Relaxed structures: Cmcm CrB(111) on Pbam Ca2SnO4(101)

4 cells of CrB(111) on 1 of Ca2SnO4(101), with [3-1-2] along [10-1]; the film is strained by +1.4% and −4.6% in the plane and +0.9% along its normal. The learned potential PET-MAD placed the film on the substrate, for up to three pairs of terminations. DFT then relaxed up to 6 Å on each side of the interface, with the rest of the substrate held and the rest of the film rigid, and the same atoms of each slab alone.

The interface (48 B, 26 Ca, 48 Cr, 52 O and 13 Sn atoms), relaxed in r2SCAN+rVV10:
187
Lattice="6.612 0 0 0 9.6804 0 0 0 43.2" pbc="T T F"
O 5.605 3.101 6.578
O 1.818 4.417 6.577
Ca 2.651 6.386 6.8
Ca 3.397 2.906 7.03
Sn 6.514 4.737 7.131
O 0.427 6.706 7.238
O 4.245 0.355 7.741
O 4.538 5.499 7.73
O 1.658 1.763 8.02
Ca 5.302 7.932 8.14
Ca 6 1.692 8.378
Sn 2.438 0.045 8.591
O 2.933 7.764 8.645
O 0.106 4.415 9.168
O 0.433 9.137 9.167
O 4.084 3.009 9.335
Ca 1.092 6.633 9.602
Sn 4.742 4.872 9.769
Ca 1.826 3.113 9.963
O 5.438 6.75 10.174
O 2.655 0.42 10.593
O 2.827 5.352 10.565
O 0.004 1.847 10.771
Ca 3.619 7.895 11.025
Sn 0.641 9.668 11.223
Ca 4.364 1.798 11.362
O 1.336 7.797 11.605
O 5.097 4.365 11.839
O 5.326 9.205 11.97
O 2.471 2.97 12.226
Ca 6.111 6.599 12.416
Sn 3.155 4.84 12.615
Ca 0.199 3.082 12.814
O 3.838 6.711 13.003
O 0.983 0.475 13.26
O 1.212 5.316 13.39
O 4.97 1.871 13.647
Ca 1.997 7.922 13.836
Sn 5.653 0 14.035
Ca 2.697 1.759 14.234
O 6.336 7.81 14.424
O 3.482 4.365 14.68
O 3.711 9.205 14.81
O 0.856 2.97 15.067
Ca 4.495 6.599 15.256
Sn 1.54 4.84 15.456
Ca 5.196 3.082 15.655
O 2.223 6.711 15.844
O 5.98 0.475 16.101
O 6.209 5.316 16.231
O 3.355 1.871 16.488
Ca 0.382 7.922 16.677
Sn 4.038 0 16.876
Ca 1.082 1.759 17.075
O 4.721 7.81 17.265
O 1.867 4.365 17.521
O 2.096 9.205 17.651
O 5.853 2.97 17.908
Ca 2.88 6.599 18.097
Sn 6.536 4.84 18.296
Ca 3.58 3.082 18.495
O 0.608 6.711 18.685
O 4.365 0.475 18.941
O 4.593 5.294 19.087
O 1.761 1.888 19.318
Ca 5.35 7.92 19.539
Sn 2.433 0.001 19.671
Ca 6.058 1.803 19.926
O 3.069 7.805 20.114
O 0.443 9.287 20.294
O 0.287 4.346 20.356
O 4.262 2.974 20.815
Ca 1.276 6.497 20.93
Sn 4.962 4.844 21.159
Ca 2.029 3.024 21.328
O 5.588 6.723 21.504
O 2.667 0.483 21.744
O 3.079 5.348 22.086
O 0.099 1.86 22.239
Sn 0.675 9.619 22.304
Ca 3.599 7.93 22.442
O 1.393 7.846 22.764
Ca 4.362 1.493 22.976
O 5.456 9.166 23.013
O 5.478 4.484 23.199
O 2.655 2.894 23.527
Ca 6.2 7.005 23.733
Ca 0.493 3.085 24.085
Sn 3.582 4.606 24.079
O 3.734 7.922 24.912
O 1.253 6.324 25.085
B 4.713 7.774 25.933
B 1.339 0.536 26.014
B 1.246 5.29 26.029
B 4.677 2.912 26.063
Cr 2.651 2.126 26.346
Cr 2.671 6.978 26.313
Cr 5.984 9.418 26.421
B 4.571 1.305 26.527
Cr 5.902 4.522 26.497
B 1.262 3.725 26.629
Cr 6.579 2.034 26.748
Cr 3.313 4.505 26.656
B 4.623 6.196 26.73
Cr 0.008 6.919 26.722
B 1.269 8.646 26.666
Cr 3.281 9.294 26.668
B 3.401 1.258 28.035
B 0.105 3.678 28.106
B 3.38 6.13 28.055
B 0.1 8.537 28.083
Cr 1.381 0.515 28.244
Cr 4.638 2.917 28.244
Cr 4.676 7.778 28.243
Cr 1.36 5.34 28.252
Cr 5.339 0.479 28.607
Cr 2.044 2.897 28.595
Cr 5.336 5.32 28.62
Cr 2.045 7.743 28.607
B 0.025 2.123 28.817
B 3.326 4.561 28.803
B 0.03 6.978 28.815
B 3.334 9.394 28.799
B 5.375 2.104 30.065
B 2.078 4.522 30.065
B 5.374 6.948 30.067
B 2.078 9.363 30.063
Cr 3.377 1.343 30.202
Cr 0.072 3.76 30.219
Cr 3.373 6.181 30.212
Cr 0.075 8.605 30.213
Cr 0.713 1.302 30.652
Cr 4.019 3.722 30.652
Cr 0.713 6.142 30.652
Cr 4.019 8.562 30.652
B 5.316 0.542 30.807
B 2.01 2.962 30.807
B 5.316 5.382 30.807
B 2.01 7.802 30.807
B 4.05 0.505 32.067
B 0.744 2.925 32.067
B 4.05 5.346 32.067
B 0.744 7.766 32.067
Cr 5.346 2.165 32.224
Cr 2.04 4.585 32.224
Cr 5.346 7.005 32.224
Cr 2.04 9.425 32.224
Cr 2.699 2.123 32.639
Cr 6.005 4.543 32.639
Cr 2.699 6.963 32.639
Cr 6.005 9.383 32.639
B 0.685 1.363 32.793
B 3.991 3.783 32.793
B 0.685 6.203 32.793
B 3.991 8.623 32.793
B 6.039 1.325 34.052
B 2.733 3.745 34.052
B 6.039 6.165 34.052
B 2.733 8.585 34.052
Cr 4.021 0.563 34.244
Cr 0.715 2.983 34.244
Cr 4.021 5.403 34.244
Cr 0.715 7.823 34.244
Cr 1.39 0.53 34.6
Cr 4.696 2.95 34.6
Cr 1.39 5.37 34.6
Cr 4.696 7.79 34.6
B 2.651 2.185 34.775
B 5.957 4.605 34.775
B 2.651 7.025 34.775
B 5.957 9.445 34.775
Cr 6.035 1.401 36.143
Cr 2.729 3.821 36.143
Cr 6.035 6.241 36.143
Cr 2.729 8.661 36.143
B 1.453 2.128 36.262
B 4.759 4.549 36.262
B 1.453 6.969 36.262
B 4.759 9.389 36.262
Cr 3.399 1.346 36.457
Cr 0.093 3.766 36.457
Cr 3.399 6.186 36.457
Cr 0.093 8.607 36.457
B 1.398 0.512 36.77
B 4.704 2.932 36.77
B 1.398 5.352 36.77
B 4.704 7.772 36.77

The strained slab of Cmcm CrB(111) alone (48 B and 48 Cr atoms), relaxed in r2SCAN+rVV10:
96
Lattice="6.612 0 0 0 9.6804 0 0 0 24" pbc="T T F"
B 1.363 0.545 6.633
B 4.669 2.966 6.633
B 1.363 5.386 6.633
B 4.669 7.806 6.633
Cr 2.663 2.145 6.978
Cr 5.968 4.565 6.978
Cr 2.663 6.985 6.978
Cr 5.968 9.405 6.978
B 4.605 1.348 7.1
B 1.299 3.768 7.1
B 4.605 6.188 7.1
B 1.299 8.608 7.1
Cr 0.009 2.083 7.266
Cr 3.315 4.503 7.266
Cr 0.009 6.923 7.266
Cr 3.315 9.343 7.266
B 3.424 1.283 8.634
B 0.118 3.703 8.634
B 3.424 6.123 8.634
B 0.118 8.543 8.634
Cr 1.375 0.519 8.828
Cr 4.681 2.94 8.828
Cr 1.375 5.36 8.828
Cr 4.681 7.78 8.828
Cr 5.363 0.489 9.161
Cr 2.057 2.909 9.161
Cr 5.363 5.33 9.161
Cr 2.057 7.75 9.161
B 0.045 2.144 9.364
B 3.351 4.564 9.364
B 0.045 6.984 9.364
B 3.351 9.405 9.364
B 5.399 2.112 10.63
B 2.093 4.532 10.63
B 5.399 6.952 10.63
B 2.093 9.372 10.63
Cr 3.394 1.351 10.775
Cr 0.088 3.771 10.775
Cr 3.394 6.191 10.775
Cr 0.088 8.611 10.775
Cr 0.732 1.31 11.216
Cr 4.038 3.73 11.216
Cr 0.732 6.151 11.216
Cr 4.038 8.571 11.216
B 5.335 0.551 11.371
B 2.029 2.971 11.371
B 5.335 5.391 11.371
B 2.029 7.811 11.371
B 4.069 0.514 12.63
B 0.763 2.934 12.63
B 4.069 5.354 12.63
B 0.763 7.774 12.63
Cr 5.365 2.174 12.788
Cr 2.059 4.594 12.788
Cr 5.365 7.014 12.788
Cr 2.059 9.434 12.788
Cr 2.718 2.131 13.203
Cr 6.024 4.551 13.203
Cr 2.718 6.972 13.203
Cr 6.024 9.392 13.203
B 0.704 1.372 13.357
B 4.01 3.792 13.357
B 0.704 6.212 13.357
B 4.01 8.632 13.357
B 6.058 1.334 14.616
B 2.752 3.754 14.616
B 6.058 6.174 14.616
B 2.752 8.594 14.616
Cr 4.04 0.572 14.808
Cr 0.734 2.992 14.808
Cr 4.04 5.412 14.808
Cr 0.734 7.832 14.808
Cr 1.409 0.539 15.164
Cr 4.715 2.959 15.164
Cr 1.409 5.379 15.164
Cr 4.715 7.799 15.164
B 2.67 2.194 15.339
B 5.976 4.614 15.339
B 2.67 7.034 15.339
B 5.976 9.454 15.339
Cr 6.054 1.409 16.707
Cr 2.748 3.829 16.707
Cr 6.054 6.25 16.707
Cr 2.748 8.67 16.707
B 1.472 2.137 16.826
B 4.778 4.557 16.826
B 1.472 6.978 16.826
B 4.778 9.398 16.826
Cr 3.418 1.355 17.02
Cr 0.112 3.775 17.02
Cr 3.418 6.195 17.02
Cr 0.112 8.615 17.02
B 1.417 0.521 17.334
B 4.723 2.941 17.334
B 1.417 5.361 17.334
B 4.723 7.781 17.334
